Relaxed crystal structures

CuGaSi2P4 (I-42m), relaxed in r2SCAN+rVV10:
{"group": "I-42m", "cell": {"a": 5.229, "c": 10.674}, "sites": [["Cu", "2a", 0, 0, 0], ["Ga", "2b", 0, 0, 0.5], ["Si", "4d", 0, 0.5, 0.25], ["P", "8i", 0.2421, 0.2421, 0.1254]]}

CaCuGaP2 (P3m1), relaxed in r2SCAN+rVV10:
{"group": "P3m1", "cell": {"a": 3.943, "c": 6.899}, "sites": [["Ca", "1a", 0, 0, 0], ["Ga", "1b", "1/3", "2/3", 0.5826], ["Cu", "1c", "2/3", "1/3", 0.3019], ["P", "1b", "1/3", "2/3", 0.2456], ["P", "1c", "2/3", "1/3", 0.7155]]}

Y2CuGaTe4 (R3m), relaxed in r2SCAN+rVV10:
{"group": "R3m", "cell": {"a": 4.331, "c": 43.149}, "sites": [["Ga", "3a", 0, 0, 0.9977], ["Cu", "3a", 0, 0, 0.8125], ["Y", "3a", 0, 0, 0.4201], ["Y", "3a", 0, 0, 0.5784], ["Te", "3a", 0, 0, 0.7126], ["Te", "3a", 0, 0, 0.1301], ["Te", "3a", 0, 0, 0.8723], ["Te", "3a", 0, 0, 0.2882]]}

Li2CuGaP2 (P-4m2), relaxed in r2SCAN+rVV10:
{"group": "P-4m2", "cell": {"a": 3.955, "c": 5.638}, "sites": [["Cu", "1a", 0, 0, 0], ["Ga", "1c", 0.5, 0.5, 0.5], ["Li", "1b", 0.5, 0.5, 0], ["Li", "1d", 0, 0, 0.5], ["P", "2g", 0, 0.5, 0.2455]]}

Li2CuGaP2 (I-42d), relaxed in r2SCAN+rVV10:
{"group": "I-42d", "cell": {"a": 5.626, "c": 11.174}, "sites": [["Cu", "4a", 0, 0, 0], ["Ga", "4b", 0, 0, 0.5], ["Li", "8c", 0, 0, 0.2449], ["P", "8d", 0.2519, 0.25, 0.125]]}

Li2CuGaP2 (I-42d), relaxed in r2SCAN:
{"group": "I-42d", "cell": {"a": 5.645, "c": 11.206}, "sites": [["Cu", "4a", 0, 0, 0], ["Ga", "4b", 0, 0, 0.5], ["Li", "8c", 0, 0, 0.2447], ["P", "8d", 0.2525, 0.25, 0.125]]}

CuGaSi2P4 (I-4), relaxed in r2SCAN+rVV10:
{"group": "I-4", "cell": {"a": 5.29, "c": 10.435}, "sites": [["Cu", "2a", 0, 0, 0], ["Si", "2b", 0, 0, 0.5], ["Ga", "2c", 0, 0.5, 0.25], ["Si", "2d", 0, 0.5, 0.75], ["P", "8g", 0.2582, 0.2418, 0.1203]]}

CuGaI4 (I-42m), relaxed in r2SCAN+rVV10:
{"group": "I-42m", "cell": {"a": 5.818, "c": 12.33}, "sites": [["Cu", "2a", 0, 0, 0], ["Ga", "2b", 0, 0, 0.5], ["I", "8i", 0.2517, 0.2517, 0.1275]]}
